Relaxed point defects in N2Th3Te2O (P-4m2)

Each is one defect in a periodic cell, named by the atoms that it adds and removes. Nearby atoms may have rearranged, and its site needn't be the most stable one. Unless it was free, the lattice is the bulk crystal's, which may come from another functional.

One interstitial Te atom (N32O16Te33Th48, charge -1, atomic moments summing to 0.6 μB), relaxed in r2SCAN+rVV10:
129
Lattice="8.2113 8.2113 0 -8.2113 8.2113 0 0 0 20.8637" pbc="T T T"
N 2.062 6.183 0.006
N 0.016 8.229 0.004
N 4.108 8.229 0.003
N 2.061 10.276 0.004
Th -0.015 2.095 0.97
Th -4.075 6.157 0.972
Th -4.072 10.307 0.971
Th -0.011 14.369 0.971
Th -0.006 6.163 1.11
Th 4.13 6.164 1.109
Th -0.005 10.298 1.109
Th 4.129 10.298 1.108
Te -6.148 8.239 1.954
Te 2.056 3.999 3.298
Te -2.05 4.116 3.298
Te -2.161 8.223 3.293
Te 2.055 8.214 3.305
Te 6.273 8.223 3.286
Te -2.05 12.327 3.297
Te 2.057 12.43 3.289
Te -6.163 8.188 4.581
Th -0.008 6.139 5.485
Th 4.107 6.139 5.485
Th -0.01 10.251 5.485
Th 4.109 10.252 5.484
Th -0.026 2.061 5.607
Th -4.084 6.117 5.607
Th -4.086 10.271 5.607
Th -0.029 14.328 5.607
O 2.05 6.146 6.516
N 0.006 8.198 6.518
N 4.093 8.198 6.517
O 2.05 10.248 6.514
N -0.016 4.129 6.582
N 4.115 4.128 6.581
O -2.021 6.132 6.581
O 6.119 6.131 6.581
O -2.023 10.262 6.582
O 6.121 10.263 6.581
N -0.018 12.264 6.582
N 4.117 12.264 6.582
O 2.05 2.126 6.712
N -4.022 8.197 6.707
N 8.12 8.197 6.705
O 2.049 14.265 6.712
Th 2.05 8.198 7.885
Th -2.055 4.091 7.971
Th 2.049 4.121 7.967
Th -6.162 8.196 8.013
Th -2.035 8.197 7.972
Th 6.133 8.197 7.971
Th -2.057 12.302 7.971
Th 2.05 12.272 7.966
Te -0.014 2.053 9.444
Te -4.098 6.131 9.445
Te 0.009 6.16 9.427
Te 4.088 6.159 9.425
Te 0.009 10.237 9.428
Te 4.09 10.239 9.428
Te -4.098 10.264 9.446
Te -0.014 14.342 9.443
Te -2.055 4.097 11.583
Te 2.051 4.102 11.587
Te -6.161 8.202 11.571
Te -2.052 8.202 11.585
Te 2.051 8.205 11.592
Te 6.154 8.204 11.585
Te -2.056 12.306 11.583
Te 2.05 12.301 11.585
Th -0.003 2.046 13.039
Th -4.108 6.148 13.039
Th 0 6.154 13.047
Th 4.101 6.154 13.047
Th -4.108 10.257 13.039
Th 0 10.252 13.047
Th 4.101 10.252 13.047
Th -0.003 14.36 13.039
N -0.001 4.102 14.412
N 4.103 4.101 14.412
O -2.055 6.152 14.413
O 2.051 6.152 14.425
N -4.111 8.204 14.408
N -0.003 8.204 14.424
N 4.104 8.205 14.423
O -6.161 10.255 14.408
O -2.055 10.256 14.413
O 2.051 10.256 14.425
O 6.156 10.256 14.413
N -0.001 12.306 14.412
N 4.103 12.307 14.413
O -2.055 14.363 14.413
O 2.05 14.364 14.408
N 0.001 16.415 14.409
Th -2.056 4.098 15.444
Th 2.05 4.093 15.447
Th -2.063 8.204 15.447
Th 6.163 8.203 15.448
Th -2.056 12.309 15.444
Th 2.05 12.314 15.447
Th -6.161 8.203 15.454
Th 2.05 8.204 15.459
Te -0.02 2.079 17.521
Te -4.079 6.141 17.522
Te -4.075 10.292 17.522
Te -0.022 14.351 17.522
Te 0.015 6.175 17.554
Te 4.096 6.177 17.554
Te 0.02 10.256 17.556
Te 4.096 10.256 17.559
Th -2.045 4.126 19.622
Th 2.062 4.177 19.63
Th -6.149 8.231 19.585
Th -1.992 8.23 19.63
Th 6.116 8.23 19.629
Th -2.042 12.337 19.622
Th 2.061 12.285 19.63
Th 2.062 8.23 19.741
N 2.062 2.144 20.626
N -4.025 8.23 20.623
N 8.15 8.23 20.622
N 2.062 14.318 20.626
N -2.077 2.084 20.77
N -4.085 4.093 20.77
N -0.004 4.158 20.77
N 4.128 4.158 20.77
N -2.012 6.165 20.773
N 6.136 6.165 20.773
N -2.01 10.296 20.771
N -0.003 12.304 20.771

One interstitial Th atom (N32O16Te32Th49, charge +4), loosely relaxed in r2SCAN+rVV10:
129
Lattice="8.2113 8.2113 0 -8.2113 8.2113 0 0 0 20.8637" pbc="T T T"
N 0 0 0.003
N -2.053 2.053 0.011
N 2.049 2.053 -0.002
N 0 4.105 0.003
N -0.001 8.215 -0.001
N -2.051 10.264 0
N 2.05 10.264 0.004
N -0.001 12.313 0
Th 0.004 2.053 1.125
Th -4.107 6.16 1.107
Th 0 6.162 1.118
Th 4.104 6.156 1.107
Th -4.106 10.264 1.115
Th -0.001 10.264 1.131
Th 4.101 10.264 1.126
Th 0.001 14.366 1.119
Te -2.134 4.129 3.165
Te 2.008 4.108 3.171
Te -6.201 8.202 3.17
Te -2.11 8.234 3.196
Te 1.969 8.222 3.195
Te 6.077 8.182 3.168
Te -2.111 12.288 3.194
Te 1.975 12.302 3.196
Th 3.993 6.139 5.147
Th -0.146 2.046 5.159
Th -4.218 6.168 5.15
Th -0.121 6.21 5.186
Th -4.168 10.258 5.201
Th 3.938 10.259 5.211
Th -0.12 14.308 5.186
Th -0.121 10.259 5.311
N -0.107 4.169 6.143
N 8.106 8.137 6.144
O 5.972 10.259 6.099
O 1.978 2.048 6.16
O 1.958 6.182 6.233
O 1.959 14.337 6.235
N 4.014 4.104 6.277
O 6.026 6.106 6.266
O -2.184 6.201 6.268
N -4.198 8.204 6.281
N 3.969 8.163 6.258
O 1.934 10.259 6.342
N 3.97 12.356 6.259
N -0.124 8.212 6.364
O -2.181 10.259 6.409
N -0.124 12.305 6.362
Th 1.961 4.168 7.433
Th -6.249 8.138 7.439
Th -2.282 4.205 7.517
Th 5.926 8.099 7.518
Th -2.147 8.194 7.693
Th 1.942 8.202 7.687
Th -2.146 12.324 7.693
Th 1.94 12.316 7.688
Te -0.322 2.043 8.31
Te 4.082 10.267 9.149
Te -0.045 6.076 9.183
Te 4.027 6.134 9.202
Te -4.184 6.173 9.209
Te -0.05 14.446 9.177
Te -4.481 10.266 9.259
Te -0.09 10.26 9.266
Th 0.805 2.072 10.788
Te -1.972 8.192 11.642
Te -1.971 12.338 11.644
Te -1.748 3.957 11.684
Te 2.183 8.216 11.658
Te 6.469 8.37 11.68
Te 2.188 12.315 11.655
Te 2.271 4.287 11.882
Te -5.945 8.042 11.873
Th 0.127 10.269 13.113
Th -3.912 6.092 13.237
Th 4.304 6.237 13.24
Th 4.253 10.267 13.22
Th 0.122 6.211 13.256
Th -3.932 10.268 13.3
Th 0.121 14.325 13.256
Th 0.108 2.056 13.804
N 0.119 8.221 14.529
O -1.921 10.267 14.548
O 2.189 10.268 14.516
N 0.12 12.315 14.529
N -3.943 4.099 14.553
O -6.005 6.129 14.574
O -1.917 6.151 14.564
O 2.208 6.197 14.577
N -3.954 8.186 14.578
N 4.269 8.226 14.555
N -3.952 12.35 14.581
O -1.916 14.387 14.567
N 0.129 4.161 14.743
N -8.081 8.165 14.744
O -5.962 10.268 14.738
O -1.957 2.057 14.766
Th -1.899 8.227 15.627
Th 2.175 8.247 15.593
Th -1.898 12.309 15.628
Th 2.175 12.29 15.592
Th 2.267 4.194 15.71
Th -5.945 8.131 15.71
Th -1.971 4.172 15.754
Th 6.241 8.155 15.757
Te 0.078 10.264 17.631
Te 0.069 2.056 17.687
Te -4.033 6.146 17.67
Te 0.072 6.203 17.669
Te 4.181 6.174 17.67
Te -4.01 10.265 17.662
Te 4.144 10.269 17.668
Te 0.072 14.336 17.671
Th 2.046 4.103 19.749
Th -6.166 8.213 19.75
Th -2.048 8.217 19.743
Th 2.047 8.218 19.743
Th -2.048 12.311 19.743
Th 2.046 12.31 19.744
Th -2.053 4.101 19.761
Th 6.159 8.216 19.76
N 4.105 4.104 20.849
N -4.106 8.213 20.85
N -2.052 6.161 20.858
N 2.049 6.16 20.855
N 4.103 8.214 20.857
N 4.103 12.314 20.858
N -2.052 14.367 20.858
N 2.05 14.368 20.856

One interstitial Th atom (N32O16Te32Th49, charge +3, atomic moments summing to 0.6 μB), loosely relaxed in r2SCAN+rVV10:
129
Lattice="8.2113 8.2113 0 -8.2113 8.2113 0 0 0 20.8637" pbc="T T T"
N 2.049 2.05 -0.002
N -0.003 8.21 -0.002
N -2.053 10.261 0
N 2.048 10.262 0.003
N 6.157 10.262 0.007
N -0.002 12.311 0.001
N -2.053 14.363 0
N 0 16.42 0.006
Th 0.001 2.053 1.121
Th -4.107 6.155 1.113
Th -0.003 6.156 1.114
Th 4.101 6.153 1.107
Th -4.108 10.261 1.115
Th -0.003 10.26 1.129
Th 4.101 10.265 1.12
Th 0.001 14.364 1.12
Te 6.08 8.141 3.144
Te 1.988 4.047 3.151
Te -2.128 4.08 3.154
Te -6.186 8.144 3.157
Te -2.104 8.168 3.195
Te 1.959 8.17 3.175
Te -2.1 12.23 3.176
Te 1.987 12.254 3.185
Th 3.974 6.02 5.108
Th -0.145 1.907 5.182
Th -4.203 6.065 5.195
Th -0.135 6.09 5.192
Th -4.164 10.131 5.199
Th 3.935 10.172 5.197
Th -0.09 14.212 5.187
Th -0.111 10.153 5.307
O 5.967 10.154 6.096
N -0.086 16.239 6.135
N -0.136 4.038 6.17
O 1.942 6.067 6.199
N 3.935 8.064 6.202
O -6.234 10.135 6.172
N -4.191 12.206 6.21
O -2.189 14.206 6.194
O -2.166 6.091 6.306
N -4.18 8.106 6.318
O 1.938 10.162 6.331
N -0.104 12.204 6.337
N 3.986 12.251 6.268
O 1.979 14.252 6.266
N -0.119 8.097 6.375
O -2.165 10.15 6.38
Th 1.971 4.026 7.385
Th -2.239 4.046 7.525
Th -6.234 8.038 7.523
Th 5.882 7.953 7.461
Th -2.147 8.101 7.709
Th 1.95 8.09 7.657
Th -2.147 12.229 7.655
Th 1.949 12.224 7.695
Te -0.38 1.733 8.444
Te 4.01 6.049 9.129
Te 4.074 10.156 9.123
Te 0.02 5.881 9.226
Te -4.16 6.094 9.237
Te -0.075 10.175 9.234
Te -4.358 10.252 9.218
Te -0.087 14.328 9.151
Th 0.959 2.832 10.58
Te -1.981 8.251 11.641
Te -1.799 4.06 11.708
Te 2.196 8.272 11.717
Te -6.124 8.362 11.709
Te 6.363 8.375 11.716
Te -1.967 12.41 11.702
Te 2.164 12.389 11.655
Te 2.523 4.564 12.04
Th 0.115 10.348 13.149
Th -3.978 6.233 13.173
Th 4.241 10.349 13.248
Th 0.108 14.438 13.246
Th 0.125 6.299 13.288
Th -3.939 10.351 13.297
Th 4.389 6.422 13.368
Th 0.083 2.091 13.636
N -3.971 4.21 14.525
O -6.024 6.245 14.52
O -1.949 6.248 14.534
N -3.984 8.27 14.54
O 2.172 10.354 14.545
N 0.122 12.398 14.543
N 0.102 8.3 14.564
O -1.928 10.329 14.566
O -1.963 2.145 14.748
N 0.119 4.244 14.693
O 2.198 6.304 14.665
N -8.084 8.254 14.738
N 4.269 8.354 14.67
O -5.992 10.342 14.69
N -3.931 12.405 14.655
O -1.88 14.485 14.669
Th -1.929 8.294 15.626
Th 2.156 8.343 15.649
Th 2.175 12.4 15.579
Th -1.965 4.256 15.69
Th 2.238 4.251 15.681
Th -5.973 8.241 15.692
Th -1.893 12.378 15.656
Th 6.286 8.293 15.809
Te 0.074 2.113 17.703
Te -4.041 6.202 17.666
Te 0.052 6.233 17.684
Te 4.18 6.219 17.699
Te -4.024 10.299 17.682
Te 0.067 10.312 17.658
Te 4.146 10.339 17.69
Te 0.089 14.388 17.691
Th 2.048 4.1 19.744
Th -6.164 8.208 19.75
Th -2.052 8.212 19.742
Th 2.047 8.213 19.747
Th -2.05 12.31 19.744
Th 2.047 12.31 19.742
Th -2.054 4.099 19.75
Th 6.158 8.209 19.765
N -0.001 4.102 20.86
N -2.055 6.157 20.857
N 2.049 6.156 20.855
N -4.107 8.208 20.855
N 4.102 8.21 20.861
N -4.107 12.312 20.853
N 4.102 12.314 20.857
N 2.05 14.365 20.861

O in place of one N atom (N31O17Te32Th48, charge +1), relaxed in r2SCAN+rVV10:
128
Lattice="8.2113 8.2113 0 -8.2113 8.2113 0 0 0 20.8637" pbc="T T T"
N -4.104 4.103 0.001
N 0.002 4.103 -0.002
N -6.156 6.156 0
N -2.051 6.156 0.001
N 2.055 6.156 0.001
N -4.104 8.209 0
N 0.002 8.209 -0.001
N 4.108 8.209 0
N -6.156 10.261 0
N -2.051 10.262 0.001
N 2.055 10.262 0.001
N 6.16 10.261 0
N -4.104 12.314 0
N 0.002 12.314 -0.002
N -2.051 14.368 0
Th 0.002 2.05 1.129
Th -4.105 6.157 1.131
Th 0.002 6.156 1.129
Th 4.108 6.156 1.13
Th -4.104 10.261 1.13
Th 0.002 10.262 1.129
Th 4.108 10.261 1.13
Th 0.002 14.368 1.13
Te -2.045 4.094 3.277
Te 2.049 4.095 3.278
Te -6.164 8.21 3.282
Te -2.055 8.21 3.276
Te 2.058 8.21 3.276
Te 6.171 8.209 3.285
Te -2.046 12.326 3.278
Te 2.049 12.325 3.279
Th 0.002 2.102 5.394
Th -4.102 6.158 5.395
Th 0.001 6.169 5.392
Th 4.104 6.158 5.395
Th -4.102 10.262 5.395
Th 0.001 10.25 5.391
Th 4.104 10.262 5.395
Th 0.001 14.317 5.394
N -4.104 4.104 6.44
N 0 4.103 6.422
O -6.169 6.181 6.426
O -2.053 6.157 6.434
O 2.054 6.156 6.434
O 6.17 6.183 6.427
O -8.205 8.21 6.397
N 0.001 8.21 6.442
O -6.168 10.239 6.426
O 6.171 10.235 6.426
O -2.052 10.263 6.433
O 2.054 10.263 6.434
N -4.105 12.316 6.44
N 0.001 12.317 6.423
N -4.112 8.21 6.457
N 4.113 8.21 6.458
Th -2.057 4.11 7.817
Th 2.059 4.11 7.817
Th -6.09 8.209 7.847
Th -2.041 8.21 7.822
Th 2.042 8.209 7.823
Th 6.088 8.21 7.85
Th -2.058 12.309 7.817
Th 2.059 12.31 7.817
Te 0.001 2.029 9.247
Te -0.001 14.389 9.248
Te 0 6.149 9.294
Te -4.1 6.153 9.306
Te 4.104 6.152 9.307
Te -4.102 10.266 9.305
Te 0.003 10.27 9.293
Te 4.101 10.267 9.305
Te -6.163 8.212 11.549
Te 6.162 8.21 11.55
Te -2.047 4.1 11.551
Te 2.047 4.096 11.55
Te -2.051 8.21 11.552
Te 2.053 8.211 11.553
Te -2.046 12.323 11.551
Te 2.047 12.32 11.55
Th -4.105 6.157 13.05
Th 4.105 6.157 13.05
Th -4.104 10.264 13.05
Th 0 2.051 13.059
Th 0.001 6.157 13.05
Th 0 10.264 13.05
Th 4.106 10.264 13.05
Th 0.001 14.369 13.059
N -4.105 4.105 14.421
N 0.001 4.103 14.425
O -6.158 6.158 14.426
O -2.052 6.157 14.423
O 2.054 6.157 14.424
O 6.159 6.159 14.425
N -8.211 8.21 14.424
N -4.106 8.21 14.422
N 0.001 8.21 14.422
N 4.107 8.21 14.421
O -6.157 10.262 14.425
O -2.052 10.264 14.423
O 2.054 10.264 14.423
O 6.159 10.262 14.426
N -4.105 12.316 14.421
N 0.001 12.317 14.425
Th -2.053 4.105 15.465
Th 2.054 4.105 15.465
Th -6.156 8.21 15.468
Th -2.052 8.211 15.463
Th 2.053 8.211 15.463
Th 6.157 8.21 15.468
Th -2.053 12.316 15.465
Th 2.054 12.316 15.466
Te 0.001 2.051 17.604
Te -4.104 6.156 17.602
Te 0.002 6.157 17.601
Te 4.106 6.157 17.602
Te -4.104 10.264 17.601
Te 0.002 10.264 17.6
Te 4.106 10.261 17.601
Te 0.001 14.37 17.604
Th -2.051 4.103 19.724
Th 2.055 4.103 19.723
Th -6.157 8.209 19.722
Th -2.051 8.209 19.724
Th 2.055 8.209 19.724
Th 6.161 8.209 19.722
Th -2.051 12.315 19.724
Th 2.055 12.314 19.724
N -8.21 8.209 20.861

O in place of one Th atom (N32O17Te32Th47, charge -2), relaxed in r2SCAN+rVV10:
128
Lattice="8.2113 8.2113 0 -8.2113 8.2113 0 0 0 20.8637" pbc="T T T"
N -2.039 2.052 0.008
N -4.092 4.106 0.016
N 0.013 4.104 0.003
N -6.145 6.162 0.015
N -2.042 6.156 0.014
N 2.066 6.155 0.014
N -8.198 8.212 0.004
N -4.095 8.211 0.01
N 0.011 8.212 0.024
N 4.119 8.21 0.016
N -6.146 10.264 0.002
N -2.04 10.264 0.023
N 2.063 10.264 0.03
N -4.095 12.316 0.01
N 0.011 12.316 0.025
N -2.041 14.372 0.015
Th 0.015 2.053 1.126
Th -4.094 6.161 1.135
Th 0.012 6.154 1.133
Th 4.118 6.155 1.135
Th -4.097 10.264 1.132
Th 0.01 10.264 1.148
Th 4.122 10.264 1.136
Th 0.013 14.373 1.134
Te -2.035 4.107 3.267
Te 2.075 4.104 3.27
Te -6.137 8.21 3.27
Te -2.037 8.212 3.276
Te 2.068 8.209 3.276
Te 6.176 8.208 3.266
Te -2.039 12.315 3.276
Te 2.068 12.318 3.275
Th 0.038 2.053 5.403
Th -4.083 6.159 5.393
Th 0.027 6.162 5.394
Th 4.128 6.156 5.393
Th -4.078 10.264 5.409
Th 0.02 10.264 5.414
Th 4.119 10.264 5.391
Th 0.028 14.365 5.394
O -2.034 2.053 6.385
N -4.092 4.11 6.42
N 0.038 4.117 6.414
O -6.13 6.155 6.445
O -2.031 6.155 6.418
O 2.081 6.161 6.444
N -8.173 8.199 6.413
N -4.081 8.203 6.447
N 0.022 8.206 6.442
N 4.119 8.206 6.419
O -6.119 10.264 6.421
O -2.033 10.264 6.435
O 2.07 10.264 6.428
N -4.081 12.325 6.447
N 0.022 12.321 6.442
O -2.031 14.372 6.418
Th -2.026 4.096 7.79
Th 2.079 4.11 7.825
Th -6.132 8.207 7.825
Th -2.032 8.209 7.827
Th 2.079 8.21 7.82
Th 6.185 8.22 7.789
Th -2.031 12.319 7.827
Th 2.078 12.317 7.821
Te 0.047 2.052 9.218
Te 4.125 10.264 9.248
Te -4.057 6.135 9.318
Te 0.011 6.148 9.291
Te 4.152 6.182 9.317
Te -4.089 10.262 9.297
Te 0.014 10.256 9.275
Te 0.012 14.39 9.287
Te -1.92 4.06 11.293
Te 6.289 8.26 11.295
Te -2.03 8.192 11.521
Te -2.035 12.337 11.524
Te 2.061 8.236 11.56
Te 2.066 12.294 11.564
Te 2.032 4.099 11.66
Te -6.18 8.218 11.66
O -2.019 2.053 12.033
Th 0.028 6.126 13.105
Th -4.113 6.166 13.064
Th 4.097 6.153 13.064
Th -4.157 10.264 13.07
Th 0.013 10.265 13.1
Th 4.179 10.265 13.123
Th 0.027 14.404 13.105
N -4.094 4.135 14.407
N 4.138 4.138 14.417
O -6.108 6.124 14.432
O 6.117 6.137 14.38
O -2.094 6.181 14.38
O 2.103 6.194 14.432
N -4.073 8.18 14.417
N 4.117 8.184 14.406
O -2.049 10.265 14.438
N 0.01 8.222 14.458
O 2.056 10.265 14.48
N 0.01 12.308 14.458
N -0.028 4.393 14.578
O -5.937 10.265 14.571
N -0.028 16.136 14.578
O 5.949 10.265 14.727
Th 2.005 4.075 15.4
Th -6.206 8.244 15.4
Th -2.009 4.104 15.498
Th -2.071 8.198 15.461
Th 2.085 8.203 15.474
Th 6.202 8.214 15.497
Th -2.071 12.331 15.462
Th 2.085 12.326 15.475
Te 0.024 2.054 17.646
Te -4.095 6.162 17.65
Te 0.01 6.19 17.687
Te 4.116 6.155 17.654
Te -4.053 10.266 17.667
Te 0.014 10.264 17.66
Te 4.07 10.265 17.698
Te 0.011 14.335 17.687
Th -2.043 4.108 19.726
Th 2.069 4.107 19.716
Th -6.143 8.209 19.715
Th -2.037 8.215 19.729
Th 2.061 8.215 19.735
Th 6.168 8.208 19.725
Th -2.037 12.313 19.729
Th 2.061 12.313 19.735

O in place of one Th atom (N32O17Te32Th47, charge -4), loosely relaxed in r2SCAN+rVV10:
128
Lattice="8.2113 8.2113 0 -8.2113 8.2113 0 0 0 20.8637" pbc="T T T"
N -0.001 0.007 0.022
N -2.041 2.046 0.02
N 2.039 2.046 0.02
N -0.001 4.086 0.012
Th -4.106 6.149 1.124
Th 4.105 6.149 1.124
Th -0.001 6.153 1.133
Th -4.102 10.262 1.134
Th -0.001 10.258 1.122
Th 4.1 10.262 1.134
Th -0.001 14.356 1.139
Th -0.001 2.05 1.217
Te -2.137 4.187 3.141
Te 2.134 4.186 3.141
Te -6.091 8.133 3.164
Te 6.09 8.135 3.164
Te -2.032 8.232 3.164
Te 2.032 8.233 3.161
Te -2.033 12.293 3.164
Te 2.03 12.29 3.164
Th -4.105 6.17 5.35
Th 0.001 6.199 5.281
Th -4.16 10.261 5.346
Th 4.161 10.261 5.346
Th 4.106 6.17 5.35
Th 0.001 10.304 5.367
Th 0.001 14.461 5.364
N 0 4.279 6.169
O -6.142 6.145 6.386
O 6.142 6.145 6.386
O -2.07 6.208 6.364
O 2.071 6.208 6.365
N -4.061 8.206 6.372
N 0.001 8.244 6.369
N 4.062 8.206 6.372
O -2.061 10.282 6.378
O 2.061 10.282 6.379
N -4.088 12.33 6.378
N 0.001 12.342 6.397
N 4.088 12.33 6.377
O -5.94 10.239 6.563
O 5.941 10.239 6.563
N 0 16.229 6.603
O 0.001 3.164 7.011
Th -2.017 4.044 7.693
Th 2.017 4.044 7.693
Th -2.072 8.209 7.728
Th 2.074 8.208 7.728
Th -6.232 8.269 7.732
Th 6.233 8.269 7.732
Th -2.066 12.336 7.745
Th 2.067 12.337 7.746
Te -0.001 6.138 9.245
Te -4.1 6.157 9.259
Te 4.102 6.155 9.259
Te -4.071 10.27 9.328
Te 0 10.262 9.259
Te 4.072 10.271 9.331
Te -0.002 14.321 9.364
Te 0 1.969 9.546
Te -2.059 4.097 11.611
Te 2.059 4.102 11.612
Te -6.135 8.17 11.617
Te -2.041 8.188 11.601
Te 2.044 8.189 11.601
Te 6.136 8.172 11.617
Te -2.044 12.298 11.612
Te 2.048 12.296 11.613
Th 0.001 2.025 13.018
Th -4.104 10.242 13.043
Th 4.104 10.242 13.043
Th 0.001 14.35 13.041
Th -4.101 6.134 13.059
Th 0 6.134 13.061
Th 4.102 6.134 13.059
Th 0 10.243 13.061
N 0 4.089 14.445
N -4.099 8.189 14.449
N 4.1 8.19 14.449
O -6.156 10.241 14.441
O -2.051 10.241 14.45
O 2.052 10.241 14.45
O 6.156 10.241 14.441
N -4.105 12.294 14.45
N 0.001 12.291 14.449
N 4.106 12.294 14.45
N 0 16.397 14.438
O -2.05 6.139 14.457
O 2.051 6.139 14.458
N 0.001 8.191 14.454
O -2.055 14.345 14.454
O 2.056 14.345 14.454
Th -2.051 4.078 15.462
Th 2.051 4.078 15.463
Th -6.16 8.19 15.457
Th -2.054 8.19 15.472
Th 2.055 8.19 15.472
Th 6.16 8.19 15.457
Th -2.054 12.296 15.465
Th 2.054 12.295 15.465
Te 0 2.038 17.604
Te -4.106 6.148 17.602
Te 0.001 6.138 17.604
Te 4.105 6.148 17.602
Te -4.113 10.252 17.603
Te 0 10.252 17.6
Te 4.113 10.252 17.602
Te 0 14.365 17.602
Th -2.043 4.087 19.741
Th 2.041 4.087 19.741
Th -6.172 8.216 19.746
Th -2.056 8.203 19.718
Th 2.055 8.203 19.718
Th 6.17 8.215 19.746
Th -2.053 12.313 19.715
Th 2.052 12.312 19.715
N -2.049 6.152 20.827
N 2.047 6.152 20.827
N -4.107 8.212 20.832
N -0.001 8.205 20.831
N 4.106 8.212 20.833
N -2.054 10.258 20.832
N 2.053 10.258 20.833
N -4.105 12.304 20.824
N -0.001 12.31 20.831
N 4.103 12.304 20.824
N -2.045 14.362 20.832
N 2.044 14.362 20.832

O in place of one Th atom (N32O17Te32Th47, charge -6), relaxed in r2SCAN+rVV10:
128
Lattice="8.2113 8.2113 0 -8.2113 8.2113 0 0 0 20.8637" pbc="T T T"
N -2.031 6.189 0.046
N 0.062 8.21 0.046
N 2.111 10.269 0.023
N 0.063 12.328 0.045
N -2.03 14.349 0.046
N -4.083 4.142 0.058
N -6.087 6.15 0.091
N 2.124 6.178 0.096
N -3.979 8.236 0.117
N 4.128 8.185 0.059
N -1.944 10.269 0.068
N -3.978 12.303 0.12
N -5.923 10.269 0.356
Th 0.049 6.07 1.132
Th 0.093 10.269 1.149
Th 4.225 10.269 1.119
Th 0.051 14.471 1.129
Th 4.155 6.147 1.171
Th -4.058 6.181 1.168
Th -4.004 10.269 1.309
Te -2.11 4.167 3.376
Te 2.108 4.183 3.397
Te -6.103 8.136 3.397
Te -2.005 8.225 3.391
Te 2.032 8.241 3.369
Te 6.102 8.154 3.375
Te -2.003 12.307 3.391
Te 2.033 12.29 3.368
Th -0.023 2.053 5.308
Th -4.133 6.158 5.406
Th -0.02 6.159 5.396
Th 4.079 6.16 5.406
Th -4.128 10.265 5.414
Th -0.021 10.265 5.411
Th 4.073 10.265 5.387
Th -0.02 14.371 5.396
O 2.014 2.053 6.44
N -0.025 4.089 6.443
N 8.187 8.229 6.444
O 6.144 10.265 6.428
N 4.087 4.101 6.488
O -2.072 6.159 6.473
O 2.024 6.163 6.484
O 6.139 6.16 6.474
N -4.124 8.217 6.487
N -0.021 8.212 6.485
N 4.077 8.222 6.48
O -2.074 10.265 6.479
O 2.028 10.265 6.48
N -0.021 12.318 6.485
N 4.077 12.307 6.481
O 2.024 14.366 6.485
Th -2.074 4.095 7.794
Th 2.014 4.098 7.803
Th -6.196 8.22 7.804
Th -2.08 8.208 7.826
Th 2.026 8.211 7.828
Th 6.136 8.223 7.795
Th -2.08 12.321 7.826
Th 2.025 12.318 7.829
Te -0.035 2.05 9.322
Te -4.137 6.158 9.316
Te -0.039 6.15 9.314
Te 4.074 6.153 9.315
Te -4.15 10.267 9.316
Te -0.034 10.261 9.332
Te 4.079 10.267 9.326
Te -0.04 14.386 9.316
Te 1.995 8.195 11.547
Te 2 12.333 11.544
Te -2.106 4.118 11.568
Te 2.007 4.089 11.57
Te -6.212 8.226 11.571
Te -2.105 8.206 11.57
Te 6.111 8.198 11.568
Te -2.11 12.323 11.572
Th 4.03 10.264 13.047
Th -0.058 2.053 13.091
Th -0.047 6.145 13.099
Th 4.035 6.141 13.1
Th -4.175 6.175 13.099
Th -4.165 10.263 13.113
Th -0.046 10.264 13.065
Th -0.047 14.381 13.098
O 6.051 10.263 14.334
N -0.046 4.102 14.429
O -2.114 6.165 14.417
O 6.097 6.15 14.418
N -0.035 8.21 14.409
N 4.016 8.199 14.398
N 8.165 8.213 14.427
O -2.077 10.264 14.385
O 1.992 10.264 14.399
N -0.036 12.318 14.41
N 4.017 12.328 14.397
O 1.992 2.052 14.485
N 4.032 4.091 14.453
O 1.994 6.129 14.461
N -4.179 8.224 14.452
O 1.994 14.397 14.459
Th -2.144 4.091 15.475
Th -2.089 8.218 15.498
Th 1.993 8.218 15.514
Th 6.068 8.224 15.475
Th -2.089 12.308 15.499
Th 1.993 12.309 15.514
Th 1.981 4.089 15.569
Th -6.23 8.225 15.566
Te -0.533 2.05 17.32
Te -0.017 6.184 17.542
Te -3.679 10.261 17.462
Te 3.925 10.264 17.51
Te -0.018 14.346 17.541
Te 4.078 6.146 17.567
Te -4.132 6.172 17.564
Te 0.084 10.266 17.576
O 1.901 2.066 18.571
Th -1.969 4.076 19.759
Th -2.013 8.222 19.811
Th 2.117 8.165 19.802
Th 6.241 8.251 19.759
Th -2.013 12.317 19.813
Th 2.118 12.373 19.799
Th 2.064 3.857 19.892
Th -6.148 8.477 19.887
N -0.002 4.276 20.743
N 5.978 10.269 20.677
N 0 16.264 20.739
